Relaxed structures: Fm-3m Ni(111) on Pnma Ni3B(010)

4 cells of Ni(111) on 1 of Ni3B(010), with [1-21] along [001]; the film is strained by +4.8% and +1.9% in the plane and −3.6% along its normal. The learned potential PET-MAD placed the film on the substrate, for up to three pairs of terminations. DFT then relaxed up to 6 Å on each side of the interface, with the rest of the substrate held and the rest of the film rigid, and the same atoms of each slab alone.

The interface (8 B and 48 Ni atoms), relaxed in r2SCAN+rVV10:
56
Lattice="4.3277 0 0 0 5.1392 0 0 0 36" pbc="T T F"
Ni 2.884 0.912 6.516
Ni 3.607 3.484 6.516
Ni 0.711 1.646 7.095
Ni 1.454 4.216 7.097
B 1.888 0.588 8.349
B 0.274 3.156 8.348
Ni 2.706 2.427 8.403
Ni 3.786 4.996 8.402
Ni 0.661 1.637 9.6
Ni 1.501 4.207 9.601
Ni 2.826 0.929 10.402
Ni 3.664 3.499 10.402
Ni 0.565 0.138 11.625
B 4.061 1.965 11.625
Ni 1.599 2.708 11.625
B 2.43 4.535 11.625
Ni 2.833 0.927 12.856
Ni 3.658 3.496 12.856
Ni 0.672 1.635 13.641
Ni 1.492 4.205 13.641
B 1.899 0.592 14.864
Ni 2.74 2.403 14.919
B 0.263 3.163 14.861
Ni 3.752 4.973 14.919
Ni 0.639 1.614 16.063
Ni 1.524 4.177 16.064
Ni 2.814 0.876 17.006
Ni 3.674 3.448 17.012
Ni 0.597 0.128 17.985
Ni 1.565 2.691 17.995
B 4.034 1.887 18.237
B 2.438 4.453 18.233
Ni 3.17 0.515 19.663
Ni 3.289 3.081 19.683
Ni 0.969 1.633 19.948
Ni 1.132 4.201 19.947
Ni 0.345 0.36 21.82
Ni 2.547 1.695 21.765
Ni 0.355 2.952 21.824
Ni 2.564 4.256 21.802
Ni 1.834 0.385 23.749
Ni 3.992 1.658 23.757
Ni 1.835 2.949 23.754
Ni 3.993 4.225 23.772
Ni 3.307 0.376 25.73
Ni 1.143 1.661 25.73
Ni 3.307 2.946 25.73
Ni 1.143 4.231 25.73
Ni 0.422 0.376 27.66
Ni 2.585 1.661 27.66
Ni 0.422 2.946 27.66
Ni 2.585 4.231 27.66
Ni 1.864 0.376 29.589
Ni 4.028 1.661 29.589
Ni 1.864 2.946 29.589
Ni 4.028 4.231 29.589

The slab of Pnma Ni3B(010) alone (8 B and 24 Ni atoms), relaxed in r2SCAN+rVV10:
32
Lattice="4.3277 0 0 0 5.1392 0 0 0 25.6" pbc="T T F"
Ni 2.884 0.912 7.002
Ni 3.607 3.484 7.002
Ni 0.711 1.646 7.581
Ni 1.454 4.216 7.583
B 1.888 0.588 8.835
B 0.274 3.156 8.834
Ni 2.706 2.427 8.889
Ni 3.786 4.996 8.888
Ni 0.661 1.637 10.087
Ni 1.501 4.207 10.087
Ni 2.826 0.929 10.888
Ni 3.664 3.499 10.889
Ni 0.565 0.138 12.111
B 4.061 1.965 12.111
Ni 1.599 2.708 12.111
B 2.43 4.535 12.111
Ni 2.833 0.927 13.342
Ni 3.658 3.496 13.342
Ni 0.672 1.645 14.137
Ni 1.492 4.215 14.137
B 1.902 0.612 15.355
Ni 2.733 2.437 15.405
B 0.262 3.181 15.355
Ni 3.758 5.006 15.405
Ni 0.649 1.656 16.583
Ni 1.514 4.225 16.583
Ni 2.806 0.96 17.526
Ni 3.685 3.53 17.526
B 4.157 1.954 18.495
B 2.333 4.523 18.495
Ni 0.55 0.145 18.604
Ni 1.613 2.714 18.604

The strained slab of Fm-3m Ni(111) alone (24 Ni atoms), relaxed in r2SCAN+rVV10:
24
Lattice="4.3277 0 0 0 5.1392 0 0 0 23.04" pbc="T T F"
Ni 3.219 0.35 6.638
Ni 1.055 1.635 6.638
Ni 3.219 2.92 6.638
Ni 1.055 4.205 6.638
Ni 0.344 0.35 8.564
Ni 2.508 1.635 8.564
Ni 0.344 2.92 8.564
Ni 2.508 4.205 8.564
Ni 1.795 0.35 10.519
Ni 3.959 1.635 10.519
Ni 1.795 2.92 10.519
Ni 3.959 4.205 10.519
Ni 3.246 0.35 12.485
Ni 1.082 1.635 12.485
Ni 3.246 2.92 12.485
Ni 1.082 4.205 12.485
Ni 0.361 0.35 14.415
Ni 2.525 1.635 14.415
Ni 0.361 2.92 14.415
Ni 2.525 4.205 14.415
Ni 1.803 0.35 16.345
Ni 3.967 1.635 16.345
Ni 1.803 2.92 16.345
Ni 3.967 4.205 16.345

The interface (8 B and 48 Ni atoms), relaxed in r2SCAN+rVV10:
56
Lattice="4.3277 0 0 0 5.1392 0 0 0 38.4" pbc="T T F"
Ni 2.721 2.408 7.683
Ni 3.766 4.976 7.68
B 1.995 0.619 7.828
B 0.165 3.189 7.827
Ni 0.641 1.612 8.777
Ni 1.517 4.181 8.777
Ni 2.816 0.917 9.715
Ni 3.67 3.49 9.715
Ni 0.572 0.148 10.899
B 4.072 1.964 10.928
Ni 1.59 2.716 10.897
B 2.414 4.532 10.932
Ni 2.833 0.927 12.142
Ni 3.658 3.496 12.142
Ni 0.669 1.643 12.949
Ni 1.495 4.213 12.949
B 1.898 0.605 14.18
Ni 2.729 2.431 14.18
B 0.266 3.174 14.18
Ni 3.763 5.001 14.18
Ni 0.643 1.638 15.366
Ni 1.523 4.204 15.366
Ni 2.817 0.914 16.281
Ni 3.676 3.485 16.287
Ni 0.591 0.169 17.282
Ni 1.576 2.735 17.291
B 4.033 1.94 17.517
B 2.446 4.507 17.514
Ni 3.15 0.613 18.928
Ni 3.32 3.183 18.948
Ni 0.955 1.702 19.233
Ni 1.153 4.267 19.234
Ni 2.551 1.793 21.033
Ni 0.349 0.447 21.098
Ni 0.361 3.042 21.102
Ni 2.575 4.354 21.078
Ni 1.836 0.485 23.015
Ni 3.991 1.758 23.027
Ni 1.838 3.051 23.022
Ni 3.995 4.322 23.046
Ni 3.29 0.476 24.985
Ni 1.127 1.761 24.98
Ni 3.288 3.042 24.987
Ni 1.135 4.332 24.986
Ni 0.438 0.476 26.955
Ni 2.602 1.76 26.955
Ni 0.438 3.045 26.955
Ni 2.602 4.33 26.955
Ni 1.88 0.476 28.885
Ni 4.044 1.76 28.885
Ni 1.88 3.045 28.885
Ni 4.044 4.33 28.885
Ni 3.323 0.476 30.815
Ni 1.159 1.76 30.815
Ni 3.323 3.045 30.815
Ni 1.159 4.33 30.815

The slab of Pnma Ni3B(010) alone (8 B and 24 Ni atoms), relaxed in r2SCAN+rVV10:
32
Lattice="4.3277 0 0 0 5.1392 0 0 0 25.6" pbc="T T F"
Ni 2.721 2.408 6.998
Ni 3.766 4.976 6.995
B 1.995 0.619 7.144
B 0.165 3.189 7.142
Ni 0.641 1.612 8.092
Ni 1.517 4.181 8.093
Ni 2.816 0.917 9.031
Ni 3.67 3.49 9.03
Ni 0.572 0.148 10.214
B 4.072 1.964 10.243
Ni 1.59 2.716 10.213
B 2.414 4.532 10.248
Ni 2.833 0.927 11.457
Ni 3.658 3.496 11.457
Ni 0.669 1.643 12.265
Ni 1.495 4.213 12.265
B 1.898 0.605 13.496
Ni 2.729 2.431 13.496
B 0.266 3.174 13.496
Ni 3.763 5.001 13.496
Ni 0.672 1.645 14.723
Ni 1.493 4.215 14.723
Ni 2.834 0.919 15.532
Ni 3.658 3.49 15.532
Ni 0.545 0.135 16.735
Ni 1.621 2.704 16.735
B 4.055 1.975 16.797
B 2.439 4.544 16.799
Ni 2.875 0.918 18.038
Ni 3.621 3.487 18.037
Ni 0.724 1.651 18.639
Ni 1.443 4.221 18.639

The interface (8 B and 48 Ni atoms), relaxed in r2SCAN+rVV10:
56
Lattice="4.3277 0 0 0 5.1392 0 0 0 38.4" pbc="T T F"
Ni 0.685 1.649 7.451
Ni 1.47 4.216 7.451
Ni 2.764 2.423 8.535
Ni 3.721 4.995 8.535
B 1.883 0.611 8.608
B 0.273 3.183 8.609
Ni 0.659 1.638 9.837
Ni 1.5 4.205 9.837
Ni 2.828 0.93 10.602
Ni 3.66 3.501 10.603
Ni 0.562 0.144 11.845
B 4.064 1.967 11.831
Ni 1.6 2.713 11.845
B 2.424 4.537 11.833
Ni 2.833 0.927 13.059
Ni 3.658 3.496 13.059
Ni 0.669 1.643 13.867
Ni 1.495 4.213 13.867
B 1.896 0.598 15.096
Ni 2.72 2.434 15.076
B 0.266 3.168 15.096
Ni 3.771 5.004 15.077
Ni 0.697 1.656 16.347
Ni 1.468 4.223 16.346
Ni 2.853 0.916 17.088
Ni 3.637 3.483 17.091
B 4.058 1.94 18.283
B 2.431 4.511 18.279
Ni 0.626 0.144 18.475
Ni 1.534 2.714 18.495
Ni 2.852 0.907 19.484
Ni 3.642 3.481 19.482
Ni 0.889 0.984 21.072
Ni 1 3.56 21.173
Ni 3.066 2.263 21.396
Ni 3.111 4.794 21.406
Ni 0.276 2.253 23.187
Ni 0.286 4.826 23.196
Ni 2.389 0.963 23.255
Ni 2.405 3.534 23.279
Ni 3.885 0.963 25.181
Ni 1.707 2.243 25.204
Ni 3.889 3.532 25.189
Ni 1.71 4.815 25.206
Ni 1.03 0.961 27.168
Ni 3.193 2.246 27.168
Ni 1.03 3.531 27.168
Ni 3.193 4.816 27.168
Ni 2.472 0.961 29.098
Ni 0.308 2.246 29.098
Ni 2.472 3.531 29.098
Ni 0.308 4.816 29.098
Ni 3.915 0.961 31.028
Ni 1.751 2.246 31.028
Ni 3.915 3.531 31.028
Ni 1.751 4.816 31.028

The slab of Pnma Ni3B(010) alone (8 B and 24 Ni atoms), relaxed in r2SCAN+rVV10:
32
Lattice="4.3277 0 0 0 5.1392 0 0 0 25.6" pbc="T T F"
Ni 0.685 1.649 6.787
Ni 1.47 4.216 6.787
B 1.883 0.611 7.944
Ni 2.764 2.423 7.871
B 0.273 3.183 7.945
Ni 3.721 4.995 7.872
Ni 0.659 1.638 9.173
Ni 1.5 4.205 9.173
Ni 2.828 0.93 9.938
Ni 3.66 3.501 9.939
Ni 0.562 0.144 11.181
B 4.064 1.967 11.167
Ni 1.6 2.713 11.182
B 2.424 4.537 11.169
Ni 2.833 0.927 12.396
Ni 3.658 3.496 12.396
Ni 0.669 1.643 13.203
Ni 1.495 4.213 13.203
B 1.896 0.605 14.433
Ni 2.727 2.432 14.428
B 0.268 3.174 14.433
Ni 3.765 5.002 14.428
Ni 0.673 1.646 15.67
Ni 1.491 4.216 15.67
Ni 2.837 0.927 16.446
Ni 3.655 3.497 16.446
Ni 0.602 0.138 17.736
B 4.056 1.952 17.69
Ni 1.563 2.708 17.736
B 2.437 4.521 17.69
Ni 2.848 0.916 18.842
Ni 3.644 3.485 18.842
